Relaxed point defects in Pb2Ti3O8 (C2/m)

Each is one defect in a periodic cell, named by the atoms that it adds and removes. Nearby atoms may have rearranged, and its site needn't be the most stable one. Unless it was free, the lattice is the bulk crystal's, which may come from another functional.

One interstitial Co atom (CoO40Pb10Ti15, charge +4, atomic moments summing to 1 μB), loosely relaxed in HSE06:
66
Lattice="-7.8605 -2.9997 4.7954 2.5994 -2.9997 9.6758 -6.1068 8.9991 -0.0283" pbc="T T T"
O -1.341 1.253 0.48
O -5.747 3.001 1.896
O -5.696 6.014 1.861
O -2.143 2.978 2.478
Ti -6.973 4.517 2.464
Ti -6.937 7.463 2.452
O -8.147 6.004 2.643
O -2.115 -0.06 2.888
Pb -4.051 2.967 3.914
Pb -10.008 6.018 3.977
O -6.433 4.388 4.246
O -6.531 -1.739 4.256
O -0.387 -1.347 4.272
O -6.526 1.65 4.268
Ti -1.755 0.001 4.821
Ti -7.75 3.003 4.84
O -9.106 1.677 5.292
O -9.079 4.395 5.34
O -2.984 -1.38 5.364
O -3.12 1.347 5.371
O -3.179 4.612 5.369
Pb -5.605 -0.055 5.595
Pb -11.183 3.032 5.629
Pb -5.562 6.034 5.701
O -7.518 -2.992 6.703
O -7.457 3.009 6.73
O -1.391 0.06 6.754
O -7.502 -0.032 7.002
O -7.469 6.021 7.136
Ti -8.741 -1.486 7.191
Ti -2.626 -1.512 7.246
Ti -8.754 1.354 7.184
Ti -2.674 1.537 7.163
Ti -2.639 4.484 7.15
Ti -8.718 4.646 7.226
O -3.864 -2.968 7.436
O -3.847 -0.009 7.736
O -10.016 2.989 7.681
O -3.864 5.997 7.719
O -3.916 2.985 7.754
Pb -5.76 -2.944 8.844
Pb -6.288 2.965 8.781
Pb 0.391 -0.018 8.868
O -8.384 -1.62 9.074
O -8.394 1.603 9.071
O -8.365 4.321 9.118
O -2.163 -1.253 9.162
O -2.338 1.599 9.212
Ti -9.721 2.996 9.57
Co -3.506 3 9.645
Ti -3.5 -0.036 9.67
O -4.657 1.596 10.099
O -10.943 4.351 10.143
O -4.674 4.399 10.078
O -4.832 -1.262 10.183
Pb -1.295 -2.981 10.45
Pb -7.466 -0.02 10.433
O -9.288 2.923 11.517
O -9.326 -0.006 11.766
O -3.147 -2.993 11.857
Ti -4.387 -4.441 12.044
Ti -4.377 -1.557 12.071
O -5.617 -3.006 12.258
O -5.583 0.075 12.57
O -10.215 1.403 13.988
Ti -5.264 -5.964 14.445

One interstitial Co atom (CoO40Pb10Ti15, charge +3), loosely relaxed in HSE06:
66
Lattice="-7.8605 -2.9997 4.7954 2.5994 -2.9997 9.6758 -6.1068 8.9991 -0.0283" pbc="T T T"
O -1.323 1.285 0.492
O -5.746 2.987 1.893
O -5.702 6.01 1.883
Ti -6.978 4.53 2.422
Ti -6.951 7.463 2.415
O -2.137 2.99 2.499
O -8.163 6.005 2.62
O -2.118 -0.047 2.889
Pb -4.038 2.969 3.945
Pb -10.027 6.011 3.975
O -6.457 4.389 4.238
O -6.526 -1.717 4.258
O -0.404 -1.351 4.263
O -6.53 1.654 4.269
Ti -1.757 0.002 4.821
Ti -7.765 3.017 4.823
O -9.112 1.675 5.296
O -9.101 4.382 5.336
O -2.997 -1.378 5.356
O -3.106 1.351 5.379
O -3.156 4.612 5.376
Pb -5.604 -0.04 5.595
Pb -11.254 3.017 5.612
Pb -5.579 6.031 5.668
O -7.508 -2.982 6.71
O -7.462 3.01 6.731
O -1.391 0.046 6.753
O -7.498 -0.022 7.014
O -7.475 6.009 7.115
Ti -8.738 -1.477 7.194
Ti -2.63 -1.52 7.243
Ti -8.747 1.379 7.184
Ti -2.66 1.539 7.201
Ti -2.637 4.475 7.189
Ti -8.724 4.624 7.225
O -3.869 -2.978 7.425
O -3.857 -0.021 7.729
O -10.012 2.986 7.681
O -3.909 2.989 7.731
O -3.863 6.009 7.722
Pb -5.759 -2.955 8.847
Pb -6.214 2.982 8.796
Pb 0.385 -0.016 8.872
O -8.375 -1.621 9.082
O -8.372 1.616 9.076
O -8.358 4.323 9.113
O -2.18 -1.286 9.151
O -2.322 1.541 9.201
Ti -9.702 2.983 9.587
Co -3.505 3 9.645
Ti -3.509 -0.033 9.661
O -4.684 1.544 10.102
O -10.938 4.348 10.143
O -4.69 4.457 10.088
O -4.836 -1.285 10.184
Pb -1.289 -2.985 10.446
Pb -7.448 -0.015 10.436
O -9.283 2.929 11.523
O -9.311 -0.008 11.787
O -3.143 -2.992 11.857
Ti -4.391 -4.443 12.046
Ti -4.372 -1.555 12.07
O -5.619 -3.009 12.261
O -5.587 0.068 12.564
O -10.187 1.455 13.983
Ti -5.252 -5.969 14.454

One interstitial Co atom (CoO40Pb10Ti15, charge +2, atomic moments summing to 2.9 μB), loosely relaxed in HSE06:
66
Lattice="-7.8605 -2.9997 4.7954 2.5994 -2.9997 9.6758 -6.1068 8.9991 -0.0283" pbc="T T T"
O -1.347 1.325 0.507
O -5.736 2.971 1.906
O -5.721 5.999 2.133
Ti -0.883 1.506 2.415
Ti -6.986 4.549 2.388
Ti -6.949 7.438 2.404
O -2.145 2.995 2.574
O -8.207 6.001 2.597
O -2.125 -0.004 2.902
Pb -4.016 2.979 4.004
Pb -10.066 6.024 3.974
O -6.559 -1.669 4.262
O -0.431 -1.341 4.288
O -6.587 1.621 4.29
O -6.54 4.359 4.285
Ti -1.753 0.001 4.821
Ti -7.781 3.007 4.786
O -9.202 1.672 5.324
O -9.176 4.359 5.335
O -3.073 4.641 5.33
O -3.024 -1.373 5.354
O -3.074 1.342 5.355
Pb -5.618 -0.031 5.595
Pb -5.598 6.024 5.611
Pb -11.204 3.019 5.678
O -7.508 -2.963 6.711
O -1.379 0.006 6.741
O -7.477 2.996 6.714
O -7.503 -0.01 7.001
O -7.471 6.004 7.039
Ti -2.622 -1.503 7.227
Ti -8.754 1.364 7.192
Ti -2.661 1.562 7.211
Ti -2.626 4.45 7.226
Ti -8.72 4.632 7.218
O -3.861 -2.99 7.437
O -3.891 3 7.483
O -3.857 -0.035 7.728
O -9.997 3.001 7.696
O -3.874 6.026 7.708
Pb -6.268 2.979 8.734
Pb -5.746 -2.967 8.844
Pb 0.361 -0.013 8.842
O -8.342 -1.625 9.084
O -2.158 -1.327 9.137
O -2.265 1.435 9.134
O -8.297 1.639 9.074
O -8.27 4.327 9.085
Ti -9.691 2.992 9.624
Co -3.505 2.999 9.646
Ti 2.565 -2.954 9.652
Ti -3.469 -0.046 9.668
O -10.883 4.38 10.122
O -4.805 -1.332 10.177
O -4.733 1.424 10.169
O -4.746 4.564 10.156
Pb -7.406 -0.025 10.435
Pb -1.266 -2.989 10.479
O -9.255 2.98 11.519
O -9.264 -0.002 11.812
O -3.133 -2.993 11.897
Ti -4.38 -4.436 12.059
Ti -4.385 -1.563 12.057
O -5.633 -3.007 12.219
O -5.617 0.02 12.567
O -10.138 1.576 13.916

One interstitial Co atom (CoO40Pb10Ti15, charge +1, atomic moments summing to 2 μB), loosely relaxed in HSE06:
66
Lattice="-7.8605 -2.9997 4.7954 2.5994 -2.9997 9.6758 -6.1068 8.9991 -0.0283" pbc="T T T"
O -1.317 1.358 0.514
O -5.736 2.998 1.891
O -5.693 6.002 2.197
Ti -6.974 4.558 2.349
Ti -6.96 7.443 2.369
O -2.134 2.999 2.578
O -8.217 6.001 2.563
O -2.125 0.015 2.903
Pb -4 2.979 4.018
Pb -10.061 6.025 3.967
O -6.577 -1.644 4.261
O -0.45 -1.348 4.294
O -6.57 1.632 4.281
O -6.55 4.364 4.278
Ti -1.732 -0.004 4.817
Ti -7.791 3.021 4.777
O -3.034 -1.366 5.346
O -9.181 1.659 5.321
O -9.166 4.361 5.318
O -3.061 4.631 5.344
O -3.054 1.359 5.363
Pb -5.626 -0.018 5.588
Pb -11.319 3.008 5.619
Pb -5.609 6.02 5.592
O -7.509 -2.988 6.706
O -1.383 -0.003 6.741
O -7.484 2.999 6.713
O -7.494 -0.002 7.015
O -7.478 6 7.033
Ti -8.747 -1.476 7.207
Ti -2.626 -1.525 7.218
Ti -8.742 1.397 7.186
Ti -2.66 1.56 7.219
Ti -8.722 4.599 7.216
Ti -2.635 4.444 7.252
O -3.869 -2.999 7.412
O -3.901 2.998 7.47
O -3.86 -0.016 7.728
O -9.993 2.998 7.692
O -3.878 6.007 7.72
Pb -5.733 -2.982 8.84
Pb 0.366 -0.006 8.849
Pb -6.11 2.989 8.758
O -8.326 -1.628 9.088
O -2.194 -1.358 9.125
O -2.219 1.383 9.149
O -8.306 1.639 9.086
O -8.293 4.338 9.085
Ti -9.663 2.976 9.62
Ti -3.463 -0.029 9.653
Co -3.526 2.992 9.767
O -10.893 4.368 10.126
O -4.793 -1.361 10.176
O -4.825 1.362 10.156
O -4.831 4.627 10.153
Pb -7.397 -0.017 10.44
Pb -1.27 -2.994 10.468
O -9.26 2.988 11.526
O -3.134 -3 11.893
O -9.259 0.001 11.853
Ti -4.37 -4.435 12.048
Ti -4.402 -1.554 12.048
O -5.637 -3.002 12.219
O -5.618 -0.005 12.56
O -10.095 1.619 13.936
Ti -5.283 -5.965 14.447
